Relaxed point defects in GaIn4Na5Mg10Te20 (P21)

Each is one defect in a periodic cell, named by the atoms that it adds and removes. Nearby atoms may have rearranged, and its site needn't be the most stable one. Unless it was free, the lattice is the bulk crystal's, which may come from another functional.

One Te vacancy (Ga4In16Mg40Na20Te79, charge +2), relaxed in r2SCAN+rVV10:
159
Lattice="0 15.0461 0 -2.6814 0 18.208 20.5352 0 -0.0066" pbc="T T T"
Na 2.693 3.519 0.031
Na 2.662 11.358 0.234
Te 2.63 6.613 0.253
Te 2.676 14.393 0.276
Te 5.537 2.782 0.611
Te 5.446 10.266 0.59
Mg 5.301 7.47 0.668
Mg 5.394 15.044 0.677
Te 13.377 2.824 1.118
Te 10.874 6.566 1.132
Te 10.866 14.071 1.14
Mg 10.741 3.787 1.21
Te 13.361 10.361 1.195
Mg 10.721 11.278 1.211
In 13.438 0.032 1.388
In 13.442 7.575 1.412
In 18.904 11.285 2.287
In 18.903 3.782 2.41
Mg 1.095 0.028 2.498
Te 0.965 2.818 2.456
Te 19.017 6.562 2.499
Mg 1.122 7.493 2.464
Te 0.954 10.283 2.475
Te 19.021 14.076 2.503
Mg 6.394 11.218 3.033
Mg 6.421 3.741 3.068
Te 6.195 6.532 3.14
Te 6.205 14.02 3.137
Na 9.042 15.024 3.35
Te 9.122 3.012 3.361
Na 9.053 7.462 3.36
Te 9.095 10.502 3.356
Na 14.388 3.706 3.834
Te 14.482 6.747 3.878
Na 14.42 11.283 3.859
Te 14.476 14.316 3.879
Mg 17.137 7.535 4.322
Te 17.243 10.319 4.291
Mg 17.147 15.034 4.333
Te 17.223 2.781 4.365
Mg 2.079 3.728 4.846
Te 2.269 6.523 4.806
Mg 2.054 11.246 4.847
Te 2.269 14.045 4.799
Te 4.622 2.573 4.862
Te 4.609 10.116 4.878
Ga 4.685 7.492 5.048
Ga 4.695 14.991 5.039
In 10.144 3.79 5.848
In 10.129 11.297 5.836
Te 10.217 6.575 5.999
Mg 12.828 7.549 6.001
Te 10.201 14.087 5.971
Mg 12.814 15.035 6.03
Te 12.724 2.777 6.183
Te 12.723 10.327 6.155
Te 18.097 6.544 6.734
Mg 18.205 11.287 6.707
Mg 18.212 3.758 6.781
Te 18.077 14.078 6.772
Te 0.374 2.999 6.962
Na 0.408 7.505 6.959
Te 0.356 10.535 6.971
Na 0.407 15.012 6.965
Na 5.686 3.738 7.42
Te 5.658 6.769 7.392
Na 5.71 11.235 7.444
Te 5.654 14.27 7.39
Te 8.502 2.754 7.846
Mg 8.324 7.543 7.809
Mg 8.331 15.011 7.815
Te 8.541 10.319 7.903
Te 13.886 6.609 8.403
Te 13.844 14.069 8.439
Mg 13.847 3.854 8.467
Mg 13.775 11.274 8.546
Te 16.4 10.325 8.618
In 16.407 0.021 8.748
Te 16.42 2.832 8.746
In 16.479 7.534 8.748
In 1.46 3.776 9.422
In 1.427 11.281 9.449
Te 1.454 6.563 9.624
Mg 4.075 7.527 9.602
Te 1.46 14.073 9.627
Mg 4.082 15.042 9.599
Te 4.038 2.782 9.747
Te 4.008 10.309 9.743
Mg 9.309 3.786 10.267
Te 9.234 6.554 10.252
Mg 9.442 11.295 10.343
Te 9.29 14.085 10.27
Na 12.079 0.061 10.623
Na 12.028 7.521 10.554
Te 12.11 3.126 10.667
Te 12.143 10.52 10.733
Na 17.625 11.406 11.104
Te 17.479 6.658 11.237
Te 17.501 14.505 11.296
Te -0.131 2.788 11.485
Na 17.506 3.535 11.494
Mg -0.357 7.495 11.519
Te -0.19 10.278 11.497
Mg -0.269 0.006 11.555
Te 5.095 6.556 12.006
Te 5.125 14.081 12.004
Mg 5.051 3.773 12.145
Mg 5.05 11.287 12.127
In 7.688 0.048 12.307
Te 7.693 2.847 12.309
In 7.674 7.521 12.346
Te 7.666 10.319 12.255
Ga 12.583 4.161 12.943
Ga 13.023 11.29 13.069
Te 13.198 6.626 13.229
Mg 15.893 7.675 13.25
Te 13.162 13.913 13.171
Mg 15.889 13.605 13.326
Te 15.594 10.547 13.383
Mg 0.771 3.814 13.899
Mg 0.735 11.265 13.922
Te 0.56 6.58 13.975
Te 0.591 14.057 13.989
Te 3.399 2.989 14.29
Na 3.421 7.49 14.32
Te 3.401 10.523 14.271
Na 3.443 14.998 14.332
Te 8.734 6.636 14.799
Te 8.755 14.39 14.821
Na 9.051 3.547 14.943
Na 8.752 11.356 14.859
Te 12.116 2.754 15.003
Te 11.614 10.366 15.049
Mg 11.32 7.593 15.141
Mg 11.444 14.983 15.087
Te -1.302 2.761 15.528
Te 16.849 6.728 15.7
Te -1.138 10.363 15.806
Te 16.853 14.049 15.844
Mg 16.767 11.25 15.935
In -1.013 7.589 16.03
In -1.069 15.017 15.982
Mg 17.068 4.114 16.448
In 4.439 3.789 16.766
In 4.412 11.253 16.78
Mg 7.092 0.023 17.004
Te 7.019 2.804 17.046
Te 4.476 6.569 16.989
Mg 7.114 7.489 16.955
Te 7.003 10.275 17.044
Te 4.495 14.05 16.989
Te 12.372 6.649 17.527
Mg 12.492 11.339 17.53
Te 12.393 14.136 17.538
Mg 12.557 3.906 17.574
Te 15.116 10.51 18.025
Te 15.18 3.04 18.083
Na 15.181 7.507 18.117
Na 15.182 15.042 18.13

One Te vacancy (Ga4In16Mg40Na20Te79, charge -2), relaxed in r2SCAN+rVV10:
159
Lattice="0 15.0461 0 -2.6814 0 18.208 20.5352 0 -0.0066" pbc="T T T"
Na 3.217 3.353 0.203
Te 2.718 6.539 0.236
Na 2.715 11.651 0.236
Te 2.987 14.687 0.292
Mg 5.351 7.526 0.634
Te 5.394 10.321 0.663
Mg 5.728 0.713 0.97
Mg 10.574 3.691 1.107
Te 10.857 6.508 1.099
Te 13.276 2.814 1.159
Te 13.364 10.32 1.219
Mg 10.722 11.274 1.232
Te 10.854 14.061 1.155
In 13.421 0.029 1.418
In 13.408 7.516 1.418
In 18.942 3.796 2.176
In 18.984 11.292 2.195
Mg 1.217 0.06 2.432
Te 1.012 2.851 2.399
Te 19.027 6.586 2.398
Mg 1.172 7.448 2.385
Te 1.033 10.269 2.392
Te 19.114 14.086 2.435
Mg 6.231 3.208 2.636
Te 6.034 6.205 3.03
Mg 6.411 11.218 3.085
Te 6.189 13.982 3.207
Te 9.018 3.007 3.344
Na 8.871 7.287 3.257
Te 9.106 10.405 3.374
Na 9.018 15.032 3.353
Na 14.42 3.72 3.814
Te 14.482 6.776 3.912
Na 14.457 11.245 3.879
Te 14.507 14.299 3.899
Te 17.288 2.794 4.193
Te 17.325 10.326 4.219
Mg 17.198 0.001 4.254
Mg 17.164 7.534 4.253
Mg 2.055 3.713 4.832
Te 2.202 6.52 4.816
Mg 2.106 11.193 4.798
Te 2.273 13.998 4.782
Te 4.591 2.554 4.898
Te 4.644 10.005 4.881
Ga 4.692 7.343 4.965
Ga 4.694 14.984 5.088
In 10.156 3.756 5.781
In 10.133 11.27 5.837
Te 10.187 6.58 5.925
Mg 12.797 7.532 6.046
Te 10.219 14.07 5.974
Mg 12.841 0.006 6.053
Te 12.772 2.791 6.176
Te 12.738 10.324 6.197
Mg 18.197 3.759 6.643
Te 18.068 6.551 6.693
Mg 18.24 11.306 6.659
Te 18.09 14.095 6.718
Te 0.338 3.002 6.937
Na 0.433 15.014 6.939
Na 0.38 7.507 6.992
Te 0.39 10.542 6.959
Na 5.838 3.721 7.356
Te 5.679 6.745 7.37
Na 5.716 11.226 7.439
Te 5.673 14.27 7.451
Mg 8.362 7.51 7.817
Mg 8.363 15.031 7.844
Te 8.631 2.763 7.921
Te 8.562 10.306 7.932
Te 13.855 6.558 8.442
Te 16.411 10.344 8.548
Te 13.885 14.093 8.459
Te 16.424 2.827 8.596
Mg 13.786 3.759 8.575
Mg 13.784 11.305 8.589
In 16.444 7.545 8.726
In 16.477 0.032 8.773
In 1.409 3.757 9.423
In 1.426 11.316 9.455
Te 4.013 2.798 9.585
Te 1.463 6.56 9.63
Mg 4.095 7.531 9.575
Te 1.459 14.106 9.626
Mg 4.096 0.007 9.658
Te 4.005 10.326 9.77
Te 9.301 6.556 10.272
Te 9.294 14.078 10.307
Mg 9.497 3.767 10.369
Mg 9.485 11.294 10.374
Na 12.117 7.51 10.724
Na 12.127 15.026 10.736
Te 12.2 3.027 10.805
Te 12.199 10.563 10.815
Te 17.493 6.819 11.221
Na 17.467 11.245 11.229
Na 17.412 3.779 11.284
Te 17.509 14.293 11.261
Te -0.288 2.787 11.407
Mg -0.329 7.561 11.532
Te -0.201 10.349 11.507
Mg -0.315 0.002 11.571
Mg 4.999 3.763 12.015
Te 5.124 6.577 11.972
Te 5.106 14.094 12.081
Te 7.653 2.842 12.235
Te 7.651 10.339 12.243
Mg 5.014 11.294 12.196
In 7.702 7.529 12.349
In 7.695 0.048 12.367
Ga 13.141 3.752 13.168
Ga 13.17 11.289 13.172
Te 13.223 6.393 13.311
Mg 15.792 7.526 13.349
Te 13.25 13.924 13.334
Te 15.603 10.335 13.433
Mg 15.835 15.022 13.405
Te 15.565 2.778 13.464
Mg 0.759 3.757 13.802
Te 0.579 6.571 13.939
Mg 0.743 11.28 13.971
Te 0.649 14.082 13.993
Te 3.387 3.125 14.116
Na 3.468 0.152 14.426
Na 3.474 7.349 14.429
Te 3.401 10.483 14.354
Te 8.709 6.761 14.855
Na 8.764 11.304 14.887
Te 8.727 14.353 14.877
Te 11.543 2.837 15.033
Na 8.522 3.673 15.047
Te 11.638 10.308 15.059
Mg 11.426 0.024 15.151
Mg 11.401 7.49 15.151
Te 16.918 6.577 15.697
Te -1.085 2.908 15.772
Mg 16.801 3.786 15.776
Mg 16.841 11.297 15.766
Te 17.02 14.094 15.754
Te -1.077 10.323 15.889
In -0.934 0.129 16.022
In -0.995 7.503 16.031
In 4.335 11.395 16.868
Mg 7.046 0.114 17.033
Mg 7 7.559 16.998
Te 6.522 2.805 17.12
In 3.568 3.594 17.14
Te 4.484 6.487 17.091
Te 6.933 10.358 17.08
Te 4.433 14.189 17.14
Mg 12.474 3.756 17.514
Mg 12.498 11.3 17.536
Te 12.377 6.554 17.59
Te 12.378 14.096 17.586
Te 15.163 2.998 17.922
Te 15.19 10.564 17.924
Na 15.204 7.519 17.979
Na 15.232 14.992 18.02

One Te vacancy (Ga4In16Mg40Na20Te79, charge +1, atomic moments summing to 0.5 μB), relaxed in r2SCAN+rVV10:
159
Lattice="0 15.0461 0 -2.6814 0 18.208 20.5352 0 -0.0066" pbc="T T T"
Na 2.679 3.503 0.017
Te 2.657 6.606 0.258
Na 2.673 11.391 0.256
Te 2.677 14.419 0.27
Te 5.541 2.799 0.586
Te 5.451 10.271 0.589
Mg 5.396 0.016 0.673
Mg 5.324 7.471 0.665
Te 10.862 6.551 1.133
Te 10.861 14.066 1.134
Te 13.365 2.811 1.177
Mg 10.737 3.769 1.186
Te 13.357 10.341 1.202
Mg 10.726 11.274 1.2
In 13.439 0.018 1.419
In 13.441 7.548 1.391
In 18.908 11.274 2.263
In 18.902 3.79 2.388
Mg 1.082 0.03 2.493
Te 0.966 2.82 2.454
Te 19.03 6.574 2.501
Mg 1.138 7.494 2.458
Te 0.965 10.286 2.482
Te 19.011 14.069 2.477
Mg 6.4 11.224 3.031
Mg 6.412 3.745 3.056
Te 6.21 6.541 3.146
Te 6.2 14.028 3.136
Te 9.103 3.006 3.329
Na 9.048 15.021 3.348
Na 9.074 7.468 3.364
Te 9.099 10.506 3.356
Na 14.446 3.732 3.832
Te 14.485 6.766 3.877
Na 14.427 11.247 3.867
Te 14.479 14.284 3.907
Mg 17.142 7.539 4.32
Te 17.264 10.324 4.292
Mg 17.152 15.014 4.338
Te 17.259 2.763 4.363
Mg 2.075 3.732 4.844
Te 2.277 6.529 4.811
Te 2.262 14.048 4.796
Te 4.62 2.579 4.861
Te 4.614 10.125 4.881
Mg 2.053 11.247 4.859
Ga 4.69 14.995 5.044
Ga 4.695 7.499 5.054
In 10.134 3.764 5.824
In 10.134 11.293 5.843
Te 10.22 6.555 5.99
Mg 12.829 7.54 6.012
Te 10.199 14.085 5.971
Mg 12.816 15.036 6.046
Te 12.725 2.778 6.117
Te 12.726 10.323 6.171
Te 18.1 6.552 6.735
Mg 18.197 11.284 6.722
Mg 18.221 3.768 6.777
Te 18.077 14.078 6.791
Te 0.386 3.003 6.973
Na 0.412 7.505 6.97
Te 0.356 10.538 6.986
Na 0.41 15.011 6.975
Na 5.642 3.768 7.433
Te 5.671 6.792 7.401
Te 5.649 14.265 7.392
Na 5.724 11.231 7.454
Te 8.446 2.761 7.796
Mg 8.361 7.524 7.832
Mg 8.332 15.021 7.817
Te 8.55 10.306 7.906
Te 13.873 6.595 8.408
Mg 13.765 3.824 8.47
Te 13.84 14.066 8.457
Te 16.401 10.308 8.629
Mg 13.776 11.271 8.568
Te 16.389 2.854 8.694
In 16.393 0.052 8.75
In 16.468 7.507 8.762
In 1.46 3.783 9.439
In 1.416 11.285 9.47
Te 1.464 6.571 9.635
Mg 4.09 7.53 9.62
Te 1.456 14.082 9.645
Mg 4.088 15.034 9.616
Te 4.032 2.775 9.77
Te 4.002 10.316 9.756
Mg 9.429 3.717 10.203
Te 9.287 6.516 10.25
Mg 9.46 11.286 10.348
Te 9.279 14.074 10.266
Te 12.131 3.067 10.624
Na 12.066 0.059 10.658
Na 12.094 7.504 10.656
Te 12.153 10.521 10.753
Na 17.612 11.465 11.097
Te 17.489 6.647 11.243
Te 17.472 14.565 11.321
Te -0.181 2.825 11.474
Na 17.402 3.5 11.488
Mg -0.364 7.491 11.527
Te -0.216 10.283 11.506
Mg -0.288 0.039 11.558
Te 5.129 6.55 12.011
Te 5.148 14.083 12.016
Mg 5.077 11.29 12.131
Mg 5.097 3.766 12.151
Te 7.677 10.283 12.241
In 7.715 0.07 12.319
Te 7.745 2.861 12.277
In 7.731 7.475 12.347
Ga 11.852 4.372 12.929
Ga 13.023 11.308 13.096
Mg 15.861 7.695 13.229
Te 13.134 13.922 13.218
Te 13.28 6.609 13.282
Mg 15.854 13.631 13.346
Te 15.607 10.583 13.375
Mg 0.762 3.822 13.889
Mg 0.723 11.27 13.929
Te 0.585 6.591 13.983
Te 0.579 14.068 13.984
Te 3.4 2.992 14.276
Na 3.444 7.507 14.312
Te 3.399 10.543 14.268
Na 3.439 14.995 14.332
Te 8.791 6.627 14.804
Na 8.75 11.351 14.845
Te 8.764 14.377 14.827
Na 9.215 3.497 14.909
Te 12.304 2.67 14.972
Mg 11.407 7.616 15.068
Te 11.606 10.393 15.073
Mg 11.446 0.015 15.159
Te -1.327 2.771 15.513
Te 16.872 6.746 15.684
Te -1.12 10.369 15.834
Mg 16.769 11.236 15.928
Te 16.846 14.04 15.869
In -1.004 7.587 16.039
In -1.088 15.028 15.974
Mg 17.004 4.115 16.387
In 4.462 3.793 16.744
In 4.42 11.259 16.78
Mg 7.15 7.473 16.933
Mg 7.106 0.034 16.991
Te 7.055 2.818 16.983
Te 4.496 6.574 16.978
Te 7.005 10.265 17.036
Te 4.501 14.058 16.994
Mg 12.453 3.828 17.49
Te 12.323 6.595 17.503
Mg 12.505 11.32 17.551
Te 12.398 14.105 17.586
Te 15.128 10.443 18.019
Na 15.165 0.066 18.119
Te 15.143 3.091 18.083
Na 15.137 7.411 18.092

One Te vacancy (Ga4In16Mg40Na20Te79, charge -1, atomic moments summing to 0.4 μB), relaxed in r2SCAN+rVV10:
159
Lattice="0 15.0461 0 -2.6814 0 18.208 20.5352 0 -0.0066" pbc="T T T"
Na 3.11 3.385 0.178
Te 2.701 6.545 0.228
Na 2.704 11.677 0.234
Te 2.961 14.732 0.278
Mg 5.318 7.534 0.625
Te 5.381 10.332 0.642
Mg 5.669 0.577 0.83
Mg 10.669 3.71 1.136
Te 10.857 6.515 1.131
Te 10.866 14.028 1.149
Te 13.326 2.794 1.178
Te 13.369 10.317 1.216
Mg 10.725 11.239 1.22
In 13.435 0.005 1.422
In 13.423 7.518 1.413
In 18.919 3.808 2.169
In 18.981 11.29 2.193
Mg 1.19 0.087 2.444
Te 0.995 2.872 2.41
Te 19.02 6.595 2.396
Mg 1.157 7.465 2.377
Te 1.038 10.281 2.388
Te 19.112 14.085 2.434
Mg 6.332 3.407 2.738
Te 6.075 6.298 3.043
Mg 6.407 11.259 3.049
Te 6.231 14.06 3.14
Te 9.068 2.978 3.336
Na 8.905 7.369 3.279
Te 9.089 10.452 3.377
Na 9.091 14.994 3.38
Na 14.429 3.717 3.839
Te 14.478 6.769 3.909
Na 14.454 11.242 3.885
Te 14.506 14.294 3.912
Te 17.293 2.792 4.197
Te 17.324 10.325 4.217
Mg 17.199 0 4.254
Mg 17.157 7.534 4.255
Te 4.587 2.572 4.793
Mg 2.037 3.755 4.828
Te 2.221 6.553 4.803
Mg 2.106 11.19 4.802
Te 2.292 14.007 4.757
Te 4.667 10.046 4.883
Ga 4.699 7.387 4.997
Ga 4.702 14.997 5.039
In 10.108 3.769 5.822
Te 10.168 6.575 5.933
In 10.129 11.268 5.856
Mg 12.796 7.517 6.046
Te 10.225 14.066 6.008
Mg 12.841 0.012 6.06
Te 12.716 2.801 6.164
Te 12.727 10.311 6.193
Mg 18.21 3.753 6.644
Te 18.065 6.541 6.687
Mg 18.239 11.306 6.655
Te 18.09 14.093 6.714
Te 0.362 2.993 6.945
Na 0.431 14.997 6.927
Na 0.371 7.509 6.978
Te 0.393 10.546 6.956
Na 5.734 3.675 7.372
Te 5.67 6.726 7.378
Te 5.667 14.302 7.407
Na 5.721 11.243 7.461
Mg 8.35 7.507 7.837
Te 8.561 2.781 7.926
Te 8.554 10.301 7.943
Mg 8.361 15.041 7.851
Te 13.847 6.551 8.44
Te 16.404 10.331 8.528
Te 13.883 14.096 8.46
Te 16.405 2.828 8.572
Mg 13.765 3.757 8.564
Mg 13.781 11.306 8.581
In 16.44 7.535 8.719
In 16.475 0.034 8.764
In 1.41 3.761 9.438
In 1.427 11.316 9.455
Mg 4.09 0.023 9.636
Te 1.454 6.562 9.618
Mg 4.084 7.516 9.593
Te 1.463 14.109 9.619
Te 4.01 2.813 9.718
Te 4.003 10.313 9.771
Te 9.296 6.558 10.289
Te 9.294 14.082 10.304
Mg 9.476 3.77 10.374
Mg 9.488 11.294 10.382
Na 12.116 7.52 10.721
Na 12.13 15.019 10.748
Te 12.177 3.022 10.792
Te 12.199 10.571 10.813
Te 17.488 6.806 11.213
Na 17.461 11.247 11.198
Na 17.424 3.764 11.262
Te 17.51 14.298 11.252
Te -0.263 2.793 11.441
Mg -0.345 7.564 11.513
Te -0.212 10.352 11.495
Mg -0.32 0.006 11.555
Te 5.111 6.567 12
Te 5.114 14.08 12.041
Te 7.628 2.829 12.237
Mg 4.97 3.761 12.18
Mg 5.021 11.284 12.188
Te 7.654 10.333 12.252
In 7.696 0.038 12.365
In 7.693 7.526 12.363
Ga 13.137 3.756 13.148
Ga 13.176 11.29 13.17
Te 13.218 6.393 13.304
Mg 15.787 7.53 13.333
Te 13.261 13.924 13.338
Te 15.562 2.787 13.435
Te 15.61 10.338 13.416
Mg 15.839 15.031 13.397
Mg 0.75 3.787 13.838
Te 0.585 6.594 13.926
Mg 0.724 11.27 13.961
Te 0.645 14.076 13.977
Na 3.457 0.133 14.345
Te 3.359 3.12 14.333
Te 3.39 10.478 14.342
Na 3.479 7.345 14.454
Te 8.701 6.756 14.868
Na 8.761 11.274 14.909
Te 8.745 14.323 14.86
Te 11.563 2.829 15.028
Na 8.588 3.675 14.995
Mg 11.438 0.02 15.149
Mg 11.4 7.489 15.146
Te 11.642 10.303 15.052
Te 16.91 6.588 15.69
Te 17.02 14.092 15.75
Te -1.118 2.921 15.758
Mg 16.765 3.803 15.755
Mg 16.84 11.292 15.754
Te -1.075 10.329 15.898
In -0.949 0.145 15.973
In -1.005 7.51 16.012
In 4.333 11.372 16.845
Mg 7.096 0.062 17.023
Mg 6.972 7.48 17.013
Te 6.66 2.773 17.134
Te 4.443 6.374 17.135
Te 6.903 10.291 17.085
Te 4.456 14.18 17.056
In 3.785 3.454 17.318
Mg 12.488 3.752 17.506
Mg 12.503 11.291 17.526
Te 12.376 6.547 17.581
Te 12.382 14.085 17.583
Te 15.168 2.992 17.914
Te 15.195 10.57 17.92
Na 15.198 7.53 17.976
Na 15.231 14.985 18.017

One Na vacancy (Ga4In16Mg40Na19Te80, charge -1), relaxed in r2SCAN+rVV10:
159
Lattice="0 15.0461 0 -2.6814 0 18.208 20.5352 0 -0.0066" pbc="T T T"
Na 2.657 3.72 0.193
Te 2.652 6.76 0.242
Na 2.657 11.239 0.188
Te 2.671 14.28 0.254
Te 5.495 2.785 0.616
Te 5.492 10.305 0.617
Mg 5.331 7.513 0.665
Mg 5.344 15.04 0.672
Te 10.858 6.55 1.134
Te 10.858 14.07 1.135
Te 13.375 2.809 1.226
Mg 10.747 3.764 1.221
Te 13.381 10.327 1.231
Mg 10.754 11.28 1.221
In 13.445 0.015 1.426
In 13.453 7.528 1.423
In 18.903 3.772 2.212
In 18.904 11.289 2.211
Te 19.013 14.08 2.435
Te 0.961 2.785 2.504
Te 19.015 6.561 2.451
Mg 1.112 7.513 2.467
Te 0.962 10.305 2.501
Mg 1.105 15.04 2.457
Mg 6.42 3.742 3.066
Te 6.205 6.545 3.145
Mg 6.415 11.261 3.068
Te 6.206 14.068 3.151
Te 9.112 3.011 3.382
Na 9.068 7.51 3.36
Te 9.11 10.546 3.378
Na 9.071 15.023 3.364
Na 14.428 3.731 3.909
Te 14.446 6.775 3.947
Na 14.431 11.249 3.915
Te 14.456 14.298 3.931
Te 17.274 2.78 4.237
Te 17.279 10.303 4.239
Mg 17.13 7.51 4.295
Mg 17.141 15.04 4.286
Te 2.287 6.556 4.827
Te 2.276 14.065 4.805
Te 4.627 2.619 4.906
Mg 2.06 3.754 4.871
Te 4.632 10.138 4.915
Mg 2.062 11.261 4.871
Ga 4.722 7.504 5.087
Ga 4.699 15.032 5.068
In 10.154 3.795 5.88
In 10.154 11.286 5.889
Te 10.202 6.584 5.975
Te 10.207 14.096 5.987
Mg 12.818 0.031 6.102
Te 12.736 2.823 6.236
Mg 12.838 7.501 6.195
Te 12.731 10.309 6.211
Mg 18.174 3.774 6.678
Te 17.998 6.55 6.747
Mg 18.176 11.298 6.679
Te 18.062 14.09 6.728
Te 0.342 3.028 6.971
Na 0.332 7.496 6.958
Te 0.342 10.543 6.968
Na 0.388 15.03 6.964
Te 5.719 6.79 7.429
Te 5.69 14.319 7.411
Na 5.744 3.743 7.491
Na 5.744 11.271 7.496
Mg 8.391 0.03 7.865
Te 8.551 10.306 7.932
Te 8.573 2.821 7.956
Mg 8.449 7.498 7.954
Te 13.853 14.027 8.457
Te 16.349 2.824 8.561
Mg 13.734 3.893 8.638
Te 16.372 10.32 8.557
Te 13.691 6.674 8.702
Mg 13.722 11.224 8.667
In 16.411 0.031 8.754
In 16.323 7.518 8.773
In 1.386 3.793 9.459
In 1.388 11.302 9.458
Mg 4.078 0.008 9.618
Te 1.449 6.588 9.628
Mg 4.087 7.523 9.616
Te 1.45 14.098 9.632
Te 3.971 2.796 9.748
Te 3.975 10.317 9.752
Te 9.62 6.675 10.334
Te 9.314 14.018 10.269
Mg 9.562 3.894 10.358
Mg 9.591 11.217 10.367
Na 12.119 14.989 10.719
Te 12.181 2.947 10.797
Te 12.196 10.29 10.829
Na 17.436 3.747 11.224
Te 17.472 6.784 11.234
Na 17.426 11.24 11.216
Te 17.479 14.299 11.228
Mg -0.368 0.007 11.531
Te -0.241 2.797 11.489
Mg -0.382 7.529 11.529
Te -0.241 10.322 11.49
Te 5.207 6.551 11.974
Te 5.152 14.091 12.006
Mg 5.055 3.772 12.123
Mg 5.055 11.298 12.125
Te 7.675 2.823 12.164
Te 7.657 10.322 12.185
In 7.751 0.026 12.312
In 7.827 7.515 12.264
Te 13.095 6.437 13.002
Ga 13.141 3.827 13.103
Ga 13.135 11.214 13.088
Mg 15.754 0.001 13.32
Mg 15.664 7.472 13.289
Te 13.221 13.859 13.285
Te 15.556 2.801 13.39
Te 15.573 10.284 13.399
Mg 0.698 3.771 13.917
Mg 0.7 11.285 13.919
Te 0.591 6.562 13.958
Te 0.584 14.077 13.96
Te 3.388 3.021 14.274
Na 3.467 7.478 14.273
Te 3.388 10.533 14.274
Na 3.428 15.025 14.307
Na 8.802 3.727 14.81
Te 8.766 6.769 14.815
Na 8.805 11.237 14.809
Te 8.763 14.295 14.814
Te 11.666 2.8 15.036
Mg 11.496 7.469 15.035
Te 11.657 10.283 15.054
Mg 11.463 15.044 15.11
Mg 16.735 3.759 15.724
Te 16.853 6.545 15.659
Mg 16.73 11.278 15.721
Te 16.884 14.072 15.679
Te -1.166 2.803 15.768
Te -1.17 10.325 15.766
In -1.067 0.012 15.974
In -1.094 7.532 15.953
In 4.419 3.777 16.771
In 4.418 11.292 16.772
Te 4.483 6.569 16.982
Mg 7.126 7.516 16.954
Te 4.483 14.087 16.984
Mg 7.119 15.041 16.965
Te 7.003 2.785 17.051
Te 7.003 10.309 17.052
Mg 12.501 3.765 17.516
Mg 12.499 11.277 17.512
Te 12.366 6.553 17.551
Te 12.356 14.073 17.574
Te 15.177 2.992 17.937
Te 15.177 10.516 17.936
Na 15.202 7.465 18.003
Na 15.196 14.993 18
